Relaxed point defects in BaSr3Ti4O12 (I4mm)

Each is one defect in a periodic cell, named by the atoms that it adds and removes. Nearby atoms may have rearranged, and its site needn't be the most stable one. Unless it was free, the lattice is the bulk crystal's, which may come from another functional.

Rh in place of one Ti atom (Ba4O48RhSr12Ti15, charge -1), loosely relaxed in r2SCAN:
80
Lattice="-7.8444 7.8444 0 7.8444 7.8444 0 0 7.8444 -7.9272" pbc="T T T"
Ba 0.01 7.849 -7.912
O -1.983 9.827 -7.863
O 1.975 9.829 -7.869
O -5.878 13.705 -7.864
O -1.996 13.711 -7.861
O 1.971 13.707 -7.868
O 5.845 13.703 -7.857
Ba 0.019 15.704 -7.926
O -1.99 17.674 -7.864
O 1.993 17.682 -7.837
Ti -1.939 9.807 -5.952
Ti -5.845 13.725 -5.952
Ti -1.926 13.728 -5.967
Ti 1.998 13.726 -5.954
Ti 5.914 13.723 -5.963
Ti -1.936 17.652 -5.959
O -0.024 5.869 -5.88
O -1.994 7.842 -5.876
O 1.954 7.833 -5.891
O -3.932 9.784 -5.903
O -0.02 9.817 -5.893
Ti 1.982 9.804 -5.904
O 3.914 9.781 -5.915
O -5.926 11.766 -5.895
O -1.959 11.767 -5.897
O 1.919 11.774 -5.91
O 5.882 11.766 -5.891
O -3.94 13.745 -5.901
O -0.02 13.721 -5.882
O 3.902 13.747 -5.894
O -1.99 15.687 -5.877
O 1.954 15.689 -5.877
O -0.017 17.661 -5.881
Ti 1.994 17.653 -5.948
Sr -3.914 7.843 -3.951
Sr 0.031 7.857 -3.953
Sr 3.925 7.865 -3.951
O 1.922 9.772 -3.974
Sr -7.824 11.756 -3.953
Sr 0.035 11.755 -3.952
Sr 0.018 15.7 -3.956
O -1.958 5.906 -3.899
O 1.92 5.887 -3.916
O -5.911 9.781 -3.908
O -1.966 9.78 -3.917
O 5.905 9.78 -3.908
Ba 3.91 11.749 -3.933
Ba -3.922 11.769 -3.94
O -1.953 13.751 -3.901
O 1.923 13.759 -3.911
Ti -1.938 5.885 -2.004
Ti 1.984 5.908 -1.995
O 1.993 7.795 -1.97
Ti -5.877 9.805 -1.971
Ti -1.935 9.806 -2.002
O -0.057 9.829 -1.977
Ti 5.868 9.801 -1.987
Ti -1.94 13.73 -2.007
Ti 1.978 13.709 -1.988
O -0.006 1.978 -1.947
O -1.948 3.929 -1.906
O 1.933 3.921 -1.915
O -3.93 5.895 -1.912
O -0.014 5.863 -1.939
O 3.917 5.878 -1.913
O -5.868 7.844 -1.94
O -2.002 7.842 -1.927
O 5.86 7.834 -1.927
O -3.932 9.795 -1.92
Rh 1.959 9.805 -1.945
O 3.97 9.786 -1.914
O -1.965 11.769 -1.906
O 1.927 11.816 -1.92
O -0.019 13.714 -1.935
Sr 0.029 3.911 -0.009
Sr -3.913 7.857 -0.006
Sr 3.935 7.85 -0.012
Sr -3.918 11.756 -0.005
Sr 0.025 11.763 -0.01
Sr 3.933 11.761 -0.011

Rh in place of one Ti atom (Ba4O48RhSr12Ti15, charge +1, atomic moments summing to 1.9 μB), loosely relaxed in r2SCAN:
80
Lattice="-7.8444 7.8444 0 7.8444 7.8444 0 0 7.8444 -7.9272" pbc="T T T"
Ba 0 7.843 -7.892
O -1.982 9.827 -7.865
O 1.966 9.834 -7.88
Sr -3.876 11.767 -7.916
Sr 0.001 11.764 -7.914
O -1.999 13.712 -7.863
O 1.966 13.72 -7.872
O 5.842 13.704 -7.86
Sr -3.883 15.695 -7.909
Ba 0.001 15.691 -7.888
Sr 3.967 15.69 -7.917
O -1.991 17.671 -7.87
O 1.987 17.678 -7.865
Sr -3.883 19.607 -7.914
Sr -0.009 19.625 -7.904
O 1.957 21.517 -7.874
Ti -1.932 9.809 -5.961
Ti 1.993 9.806 -5.979
Ti -5.849 13.727 -5.972
Ti -1.927 13.73 -5.969
Ti 1.995 13.728 -5.971
Ti 5.914 13.726 -5.963
Ti -1.931 17.654 -5.967
O -0.021 5.865 -5.872
O -1.997 7.842 -5.873
O 1.954 7.841 -5.889
O -3.941 9.784 -5.905
O -0.018 9.82 -5.887
O 3.907 9.785 -5.918
O -5.927 11.763 -5.878
O -1.956 11.769 -5.899
O 1.918 11.769 -5.905
O 5.883 11.766 -5.896
O -3.945 13.746 -5.904
O -0.019 13.717 -5.874
O 3.897 13.745 -5.897
O -1.995 15.69 -5.873
O 1.954 15.692 -5.856
Ti 1.996 17.649 -5.934
O -0.014 17.667 -5.883
Sr -3.884 7.847 -3.987
Sr 0.016 7.847 -3.99
Ba -3.896 11.767 -3.958
Sr 0.01 11.763 -3.982
Sr -3.9 15.703 -3.972
Sr 0.001 15.696 -3.993
Sr -0.003 19.61 -3.981
O -1.963 5.91 -3.895
O 1.928 5.926 -3.884
O -5.912 9.787 -3.9
O -1.964 9.776 -3.908
O 1.919 9.773 -3.932
O 5.91 9.781 -3.905
Ba 3.934 11.747 -3.941
O 1.919 13.724 -3.884
O -1.952 13.754 -3.896
Ti 1.983 5.824 -1.995
Ti -1.928 5.884 -2.006
Ti -5.86 9.807 -2
Ti -1.96 9.806 -2.007
O -0.03 9.818 -1.971
Rh 1.976 9.802 -1.967
Ti 5.924 9.805 -2.003
Ti -1.925 13.729 -2.005
Ti 1.988 13.798 -1.999
O -0.002 1.976 -1.94
O -1.946 3.925 -1.903
O 1.931 3.93 -1.919
O -3.957 5.861 -1.902
O -0.012 5.894 -1.935
O 3.888 5.919 -1.911
O -5.876 7.834 -1.936
O -2.022 7.845 -1.924
O 5.866 7.84 -1.926
O 1.968 7.905 -1.93
O -3.948 9.797 -1.922
O 3.939 9.785 -1.91
O 1.925 11.693 -1.911
O -1.982 11.764 -1.904
O -0.008 13.673 -1.926

Rh in place of one Ti atom (Ba4O48RhSr12Ti15, charge +3, atomic moments summing to 3.6 μB), relaxed in r2SCAN:
80
Lattice="-7.8444 7.8444 0 7.8444 7.8444 0 0 7.8444 -7.9272" pbc="T T T"
Ba -0.005 7.832 -7.911
O -1.999 9.822 -7.87
O 1.971 9.831 -7.881
Sr -3.89 11.789 -7.926
O -5.884 13.694 -7.868
O -1.994 13.709 -7.861
O 1.963 13.703 -7.867
O 5.847 13.705 -7.859
Ba 0 15.687 -7.913
Sr 3.957 15.667 -7.926
O -2 17.668 -7.865
O 1.97 17.677 -7.901
Sr -0.002 19.632 -7.922
Ti -1.929 9.808 -5.973
Ti 1.988 9.809 -6.026
Ti -5.853 13.73 -5.973
Ti -1.932 13.728 -5.968
Ti 1.991 13.722 -5.972
Ti 5.909 13.723 -5.965
Ti -1.937 17.652 -5.967
O -0.018 5.869 -5.873
O -1.995 7.846 -5.87
O 1.952 7.852 -5.865
O -0.009 9.814 -5.872
O 3.896 9.782 -5.897
O -1.951 11.763 -5.904
O 1.915 11.757 -5.888
O 5.888 11.764 -5.899
O -3.941 13.749 -5.91
O -0.016 13.717 -5.876
O 3.902 13.745 -5.904
O -1.993 15.689 -5.872
O 1.956 15.693 -5.873
Ti 1.991 17.647 -5.903
O 3.897 17.63 -5.915
O -0.013 17.661 -5.879
O 1.919 19.604 -5.897
Sr 0.01 3.942 -3.967
Sr -3.877 7.826 -3.973
Sr 0.007 7.826 -3.961
Ba -3.9 11.782 -3.953
Sr 0.007 11.786 -3.958
Sr -3.887 15.667 -3.961
Sr 0.006 15.672 -3.969
O -1.958 5.904 -3.899
O 1.927 5.917 -3.89
O -5.909 9.784 -3.914
O -1.944 9.784 -3.894
O 1.922 9.779 -3.855
O 5.885 9.78 -3.895
Ba 3.931 11.771 -3.938
O 1.923 13.74 -3.892
O -1.951 13.753 -3.9
Ti 1.988 5.823 -2
Ti -1.926 5.883 -2.003
Ti -5.85 9.808 -2.011
Ti -1.986 9.802 -2.006
Rh 1.967 9.805 -1.953
Ti 5.973 9.807 -2
Ti -1.924 13.731 -2.003
Ti 1.992 13.801 -2.005
O -0.001 1.978 -1.949
O -1.968 3.913 -1.901
O 1.933 3.919 -1.92
O -3.951 5.881 -1.905
O -0.013 5.868 -1.94
O 3.894 5.905 -1.909
O -5.874 7.848 -1.942
O -2.002 7.848 -1.931
O 1.968 7.887 -1.93
O 5.839 7.851 -1.927
O -3.937 9.795 -1.93
O 0.017 9.824 -1.938
O 3.871 9.791 -1.912
O 1.928 11.718 -1.909
O -1.963 11.759 -1.904
O -0.009 13.694 -1.936
Sr 0.001 3.941 -0.003
Sr -3.884 7.827 -0.005
Sr -3.884 11.786 -0.01

Rh in place of one Ti atom (Ba4O48RhSr12Ti15, atomic moments summing to 0.9 μB), loosely relaxed in r2SCAN:
80
Lattice="-7.8444 7.8444 0 7.8444 7.8444 0 0 7.8444 -7.9272" pbc="T T T"
Ba 0.005 7.84 -7.908
O -1.983 9.827 -7.872
O 1.97 9.827 -7.909
Sr -3.913 11.76 -7.925
Sr 0.019 11.762 -7.916
O -5.879 13.701 -7.875
O -1.999 13.708 -7.869
O 1.969 13.708 -7.879
O 5.841 13.7 -7.868
Sr -3.911 15.692 -7.913
Ba 0.017 15.701 -7.919
Sr 3.935 15.694 -7.925
O -1.986 17.672 -7.875
Sr -3.913 19.604 -7.912
Sr 0.022 19.608 -7.923
O 1.987 17.681 -7.845
Ti -1.946 9.806 -5.965
Ti -5.851 13.722 -5.962
Ti -1.932 13.726 -5.974
Ti 1.993 13.722 -5.964
Ti 5.909 13.721 -5.97
Ti -1.944 17.65 -5.971
O -0.025 5.867 -5.886
O -1.993 7.841 -5.881
O 1.955 7.837 -5.906
O -3.932 9.782 -5.907
O -0.017 9.819 -5.906
Ti 1.974 9.799 -5.902
O -5.925 11.767 -5.896
O -1.957 11.767 -5.901
O 1.922 11.769 -5.93
O 5.881 11.765 -5.899
O -3.941 13.747 -5.906
O -0.021 13.716 -5.887
O 3.902 13.745 -5.902
O -1.992 15.687 -5.882
O 1.954 15.686 -5.877
O -3.935 17.628 -5.938
Ti 1.986 17.649 -5.929
O -0.019 17.661 -5.877
Sr -3.911 7.843 -3.974
Sr 0.015 7.842 -3.97
O 1.924 9.774 -3.981
Sr -7.827 11.76 -3.974
Ba -3.917 11.766 -3.954
Sr 0.018 11.764 -3.966
Sr -3.91 15.695 -3.963
Sr 0.017 15.695 -3.977
O -1.96 5.905 -3.901
O 1.917 5.893 -3.916
O -1.961 9.776 -3.916
O 5.89 9.776 -3.909
Ba 3.916 11.751 -3.942
O 1.92 13.744 -3.912
O -1.954 13.752 -3.901
O 1.935 17.625 -3.916
O -0.016 1.971 -1.96
Ti -1.934 5.881 -2.007
Ti 1.985 5.876 -2
O -5.873 7.834 -1.955
O 1.978 7.836 -1.976
Ti -5.868 9.809 -1.953
Ti -1.96 9.801 -2.011
O -0.018 9.814 -1.986
Rh 1.963 9.804 -1.951
Ti 5.91 9.802 -2.001
Ti -1.934 13.727 -2.008
Ti 1.985 13.748 -1.997
O -1.964 3.919 -1.91
O 1.925 3.924 -1.931
O -3.944 5.879 -1.917
O -0.016 5.87 -1.944
O 3.901 5.89 -1.923
O -2.003 7.844 -1.933
O 5.836 7.842 -1.928
O -3.928 9.795 -1.931
O 3.921 9.791 -1.906
O -1.956 11.76 -1.916
O 1.917 11.766 -1.92
O -0.016 13.702 -1.94

Rh in place of one Ti atom (Ba4O48RhSr12Ti15, charge +2, atomic moments summing to 2.7 μB), relaxed in r2SCAN:
80
Lattice="-7.8444 7.8444 0 7.8444 7.8444 0 0 7.8444 -7.9272" pbc="T T T"
Ba -0.003 7.835 -7.899
O -1.997 9.823 -7.873
O 1.969 9.832 -7.884
Sr -3.881 11.789 -7.904
Sr 0.002 11.783 -7.914
O -5.885 13.691 -7.872
O -1.993 13.709 -7.864
O 1.964 13.703 -7.871
O 5.847 13.705 -7.861
Sr -3.875 15.673 -7.911
Ba 0.001 15.688 -7.9
Sr 3.967 15.666 -7.904
O -1.999 17.669 -7.868
O 1.967 17.679 -7.902
Sr -3.877 19.628 -7.917
Sr -0.003 19.632 -7.904
Ti -1.925 9.808 -5.972
Ti 1.991 9.809 -6.025
Ti -5.849 13.729 -5.971
Ti -1.929 13.729 -5.967
Ti 1.995 13.722 -5.97
Ti 5.913 13.723 -5.964
Ti -1.933 17.653 -5.966
O -0.02 5.869 -5.874
O -1.997 7.846 -5.872
O 1.952 7.851 -5.868
O -0.01 9.813 -5.871
O 3.894 9.783 -5.898
O -5.926 11.759 -5.892
O -1.954 11.763 -5.903
O 1.916 11.758 -5.888
O 5.884 11.764 -5.897
O -3.943 13.747 -5.909
O -0.018 13.717 -5.878
O 3.9 13.744 -5.903
O -1.993 15.689 -5.874
O 1.954 15.693 -5.872
Ti 1.995 17.648 -5.904
O 3.895 17.632 -5.916
O -0.016 17.66 -5.878
Sr 0 7.825 -3.991
Ba -3.899 11.784 -3.963
Sr -0.001 11.787 -3.987
Sr -3.886 15.667 -3.984
Sr 0 15.674 -3.996
Sr 3.968 15.671 -3.994
Sr 0.003 19.629 -3.993
O -1.959 5.906 -3.896
O 1.926 5.919 -3.887
O -5.908 9.783 -3.91
O -1.947 9.783 -3.892
O 1.923 9.777 -3.856
O 5.883 9.78 -3.892
Ba 3.932 11.773 -3.949
O 1.921 13.74 -3.889
O -1.951 13.753 -3.897
Ti 1.987 5.819 -1.997
Ti -1.927 5.883 -2.003
Ti -5.849 9.806 -2.009
Ti -1.984 9.803 -2.005
Rh 1.967 9.805 -1.953
Ti 5.973 9.807 -1.999
Ti -1.925 13.731 -2.003
Ti 1.992 13.802 -2.003
O -0.001 1.977 -1.948
O -1.966 3.914 -1.902
O 1.932 3.92 -1.921
O -3.951 5.879 -1.904
O -0.012 5.871 -1.937
O 3.893 5.908 -1.909
O -5.874 7.847 -1.938
O -2.005 7.848 -1.927
O 5.84 7.85 -1.925
O 1.968 7.89 -1.927
O -3.939 9.796 -1.929
O 0.014 9.824 -1.939
O 3.872 9.791 -1.91
O 1.927 11.716 -1.912
O -1.966 11.759 -1.903
O -0.009 13.691 -1.932

Sc in place of one Ti atom (Ba4O48ScSr12Ti15, charge -1), loosely relaxed in r2SCAN:
80
Lattice="-7.8444 7.8444 0 7.8444 7.8444 0 0 7.8444 -7.9272" pbc="T T T"
Ba -0.002 7.848 -7.896
O -1.865 9.879 -7.922
Sr 3.879 11.757 -7.864
O 1.955 13.626 -7.921
Sr -3.946 15.699 -7.883
Ba -0.012 15.69 -7.891
Sr 3.901 15.691 -7.865
O -1.896 17.719 -7.923
O -1.926 21.504 -7.926
O 1.958 21.497 -7.922
Sr -3.966 11.764 -7.843
Sr -0.014 11.772 -7.848
O 1.903 17.747 -7.817
Sr -0.024 19.621 -7.838
O -3.894 13.701 -5.982
O 3.949 13.698 -5.99
O -5.801 15.678 -6.011
O -2.003 15.685 -5.97
O 2.039 15.675 -5.985
O 5.845 15.684 -5.973
O -3.892 17.679 -6.043
O 3.953 17.677 -6.026
O 0.02 5.906 -5.896
Ti -2.008 9.801 -5.862
O 0.022 9.781 -5.853
Ti 1.92 9.808 -5.884
O -5.918 11.776 -5.87
O -1.89 11.768 -5.906
O 1.933 11.761 -5.898
Ti -2.004 13.732 -5.861
O 0.022 13.742 -5.896
Ti 5.837 13.73 -5.86
Ti -2.011 17.645 -5.855
Ti 1.912 17.661 -5.894
O -1.888 19.611 -5.904
Ti -5.926 13.747 -5.849
Ti 1.919 13.745 -5.85
O 0.009 17.62 -5.825
O -1.964 5.94 -3.973
O 1.991 5.966 -3.971
O -2.028 9.735 -3.983
O 2.049 9.692 -4.032
O -1.961 13.785 -3.973
O 1.994 13.826 -3.974
O -2.009 17.582 -3.971
O 2.032 17.561 -3.956
Sr -0.011 3.919 -3.903
Sr -0.061 7.84 -3.903
Sr 3.904 7.83 -3.882
Sr -3.957 7.856 -3.876
Ba -3.938 11.758 -3.921
Sr -0.034 11.775 -3.904
Ba 3.909 11.767 -3.922
Sr -0.032 15.698 -3.896
O -0.09 9.719 -2.096
O 0.029 17.584 -2.07
O -1.834 3.926 -2.017
O 1.884 3.909 -2.028
O 0.017 5.941 -2.026
O -1.858 11.773 -2.01
O 1.849 11.855 -2.045
O 0.008 13.819 -2.029
O -3.901 5.822 -1.919
Ti -2.007 5.883 -1.882
Ti 1.915 5.876 -1.889
O -2.058 7.826 -1.943
O 2.099 7.751 -1.908
O 5.813 7.841 -1.946
O -5.772 7.853 -1.925
Ti -5.906 9.807 -1.929
Ti -1.977 9.821 -1.885
Sc 1.94 9.804 -1.94
Ti 5.867 9.823 -1.88
O -3.912 9.863 -1.892
O 4.01 9.886 -1.86
O -3.89 13.645 -1.918
Ti -2.002 13.729 -1.88
Ti 1.906 13.724 -1.889
O 1.923 2.037 -0.01
O -1.928 5.808 -0.001

Sc in place of one Ti atom (Ba4O48ScSr12Ti15, charge +1), loosely relaxed in r2SCAN:
80
Lattice="-7.8444 7.8444 0 7.8444 7.8444 0 0 7.8444 -7.9272" pbc="T T T"
O -1.845 9.853 -7.865
Sr 0.047 11.798 -7.895
O -5.863 13.701 -7.906
O -1.993 13.727 -7.871
O 1.984 13.689 -7.892
O 5.856 13.678 -7.868
Ba -7.825 15.671 -7.898
Sr -3.9 15.685 -7.919
Ba 0.024 15.674 -7.924
O -1.956 17.683 -7.881
Sr -3.902 19.61 -7.923
Sr -3.859 11.939 -7.817
Sr 3.972 15.506 -7.811
O -3.919 17.666 -6.053
Ti -1.934 9.813 -5.988
Ti 5.925 13.712 -5.953
Ti -1.918 13.75 -5.958
O -5.858 15.682 -5.953
Ti -1.948 17.66 -6.01
O 1.945 19.607 -5.951
O -0.005 5.875 -5.909
O -1.991 7.826 -5.885
O -3.907 9.8 -5.927
Ti 1.992 9.794 -5.939
O -1.925 11.784 -5.887
O 1.903 11.771 -5.93
Ti -5.863 13.715 -5.946
O -0.009 13.738 -5.896
Ti 1.984 13.716 -5.932
O 3.921 13.7 -5.899
O -3.924 13.758 -5.903
O -1.976 15.702 -5.889
O 2.003 15.693 -5.93
O 0.035 17.653 -5.934
O -1.904 19.6 -5.882
O 0.005 9.792 -5.803
Ti 2.026 17.633 -5.808
O 2.136 9.736 -4.051
O 1.906 5.855 -3.96
Sr -0.002 7.801 -4.008
O -5.859 9.78 -3.957
Sr -7.792 11.793 -3.984
Sr -0.019 11.82 -3.987
Ba 3.936 11.798 -3.969
O 1.92 13.798 -3.956
Sr -3.888 15.618 -4.035
Sr 0.052 15.666 -3.981
O -1.921 5.887 -3.91
Sr -3.887 7.815 -3.947
O -1.998 9.767 -3.909
O 5.746 9.756 -3.864
Ba -3.893 11.78 -3.943
O -1.949 13.803 -3.912
Sc 1.85 9.806 -2.106
O -0.006 17.656 -2.069
O 1.922 3.881 -1.975
O -3.944 5.941 -1.951
Ti -1.93 5.879 -1.998
Ti 1.999 5.88 -1.986
O 1.902 7.741 -2.049
O -1.988 7.828 -1.952
O -5.891 7.881 -1.982
Ti -1.961 9.8 -2.037
O -0.106 9.84 -1.97
Ti 6.062 9.808 -1.991
O 1.861 11.868 -2.035
Ti -1.943 13.732 -2.001
Ti 1.998 13.735 -1.985
O -0.058 13.818 -1.963
O -0.052 5.75 -1.928
O 3.893 5.855 -1.935
O 5.655 7.921 -1.877
Ti -5.802 9.808 -1.91
O -3.931 9.792 -1.882
O 5.71 11.7 -1.887
O -1.969 11.797 -1.942
O 3.404 9.807 -0.776
O 1.9 2.002 -0.007
O 2.102 9.831 -0.013
Sr 0.001 11.804 -0.017

In in place of one Ti atom (Ba4InO48Sr12Ti15, charge -1), loosely relaxed in r2SCAN:
80
Lattice="-7.8444 7.8444 0 7.8444 7.8444 0 0 7.8444 -7.9272" pbc="T T T"
Ba 0.009 7.854 -7.902
O -1.836 9.867 -7.911
Sr 0.006 11.777 -7.86
Sr 3.909 11.759 -7.862
O 1.944 13.576 -7.904
O -1.944 13.663 -7.923
Sr -3.929 15.703 -7.883
Ba 0.002 15.699 -7.891
Sr 3.946 15.668 -7.854
O -1.95 21.519 -7.922
O 1.951 21.45 -7.914
Sr -3.917 11.784 -7.821
O 1.81 17.826 -7.779
Sr -0.017 19.648 -7.832
O -5.844 15.67 -6.053
O -3.917 17.666 -6.085
O 3.92 17.657 -6.052
O -3.918 13.722 -5.965
O 3.927 13.715 -5.978
O -2.009 15.68 -5.973
O 2.005 15.68 -6.019
O 5.846 15.681 -5.964
O -0.004 5.882 -5.896
Ti -1.957 9.806 -5.86
Ti 1.973 9.807 -5.902
O -1.937 11.767 -5.928
Ti -5.891 13.739 -5.871
Ti -1.969 13.739 -5.87
O -0.002 13.725 -5.895
Ti 1.954 13.741 -5.874
Ti 5.869 13.729 -5.863
Ti 1.971 17.658 -5.898
O -1.931 19.61 -5.922
O -0.008 9.794 -5.811
O -5.924 11.783 -5.806
O 1.919 11.76 -5.848
Ti -1.957 17.648 -5.85
O -0.026 17.629 -5.775
O 2.097 9.622 -4.055
O -1.968 5.934 -3.967
O 1.975 6.008 -3.957
Sr -0.036 7.825 -3.952
O -2.082 9.745 -3.985
O 5.783 9.738 -3.968
O -1.961 13.774 -3.97
O 1.985 13.871 -3.973
Sr 0.006 3.915 -3.906
Sr 3.935 7.806 -3.905
Sr -3.942 7.854 -3.882
Ba -3.936 11.753 -3.912
Sr -0.042 11.792 -3.933
Ba 3.914 11.767 -3.921
Sr 0.004 15.704 -3.906
O 2.038 17.529 -3.941
O -0.123 9.613 -2.158
O 1.822 3.907 -2.057
O 1.739 11.881 -2.115
O 0.014 17.532 -2.096
O -1.774 3.93 -2.018
O 0.006 6.003 -2.014
O -1.809 11.764 -2.007
O -0.019 13.88 -2.015
Ti -1.972 5.893 -1.898
Ti 1.954 5.875 -1.902
O -5.742 7.85 -1.884
O -2.141 7.814 -1.941
O 5.734 7.841 -1.948
Ti -5.897 9.811 -1.93
Ti -1.969 9.825 -1.893
In 1.949 9.807 -1.946
Ti 5.884 9.831 -1.876
O -3.931 9.907 -1.857
O -3.9 13.573 -1.918
O 3.921 13.6 -1.912
Ti -1.969 13.737 -1.897
Ti 1.948 13.727 -1.905
O 2.191 7.729 -1.826
O 4.029 9.988 -1.79
O 1.873 2.074 -0.003
O -1.873 9.867 -0.004

In in place of one Ti atom (Ba4InO48Sr12Ti15, charge +1), loosely relaxed in r2SCAN:
80
Lattice="-7.8444 7.8444 0 7.8444 7.8444 0 0 7.8444 -7.9272" pbc="T T T"
Ba 0.007 7.837 -7.898
O -1.82 9.855 -7.869
O 1.847 9.918 -7.923
Sr 0.013 11.814 -7.908
Sr 3.923 11.77 -7.924
O 1.963 13.609 -7.869
O -1.965 13.726 -7.87
Ba 0.022 15.689 -7.925
O -1.85 17.713 -7.898
O 2.049 17.81 -7.864
O -1.965 21.51 -7.875
O 1.948 21.472 -7.892
Sr -3.846 11.972 -7.796
Sr 3.949 15.484 -7.846
O -3.868 17.687 -6.146
O -3.885 9.819 -5.965
Ti -2.007 9.801 -5.992
Ti -5.881 13.725 -5.963
Ti 1.969 13.71 -5.95
Ti 5.906 13.704 -5.956
Ti -1.929 13.754 -5.956
O -5.829 15.677 -6.038
O 2.039 15.689 -5.984
Ti -2.007 17.662 -6.027
O 0.003 5.89 -5.89
O -1.983 7.827 -5.892
Ti 1.914 9.801 -5.946
O -1.897 11.788 -5.893
O 3.938 13.684 -5.918
O -3.904 13.763 -5.917
O 0.006 13.75 -5.88
O -1.95 15.711 -5.898
O 0.084 17.647 -5.884
O -1.866 19.606 -5.875
O -5.891 11.779 -5.835
O 1.903 11.764 -5.843
Ti 1.977 17.637 -5.781
O 0.034 9.777 -5.739
O 2.304 9.632 -4.108
Sr -0.053 7.793 -4.011
Sr -7.813 11.8 -3.984
Sr -0.062 11.835 -3.995
Ba 3.937 11.801 -3.982
Sr -3.868 15.594 -4.043
Sr 0.029 15.673 -4
Sr 3.936 15.652 -3.962
O -1.939 5.9 -3.909
O 1.921 5.954 -3.936
O -5.786 9.696 -3.922
O -2.079 9.759 -3.919
O 5.729 9.759 -3.868
Ba -3.916 11.785 -3.944
O -1.949 13.795 -3.916
O 1.948 13.873 -3.942
O -0.13 9.672 -2.112
In 1.887 9.794 -2.146
O 1.762 11.874 -2.103
O -0.007 17.573 -2.11
O 1.845 3.882 -2.032
O -0.049 5.84 -1.953
Ti -1.949 5.899 -1.994
Ti 1.99 5.871 -2.015
Ti -1.968 9.802 -2.043
Ti 6.059 9.794 -2
O -1.863 11.79 -1.969
Ti -1.946 13.729 -1.997
Ti 1.982 13.744 -2.009
O -0.055 13.894 -1.988
O 2.048 7.723 -1.891
O -2.096 7.819 -1.937
O -5.805 7.877 -1.88
O 5.602 7.917 -1.881
Ti -5.807 9.814 -1.902
O 5.782 11.7 -1.895
O -3.935 13.608 -1.912
O 3.891 13.687 -1.918
O -3.935 9.884 -1.806
O 3.38 9.852 -0.691
Sr -3.92 7.844 -0.004
Sr 0.001 11.807 -0.004
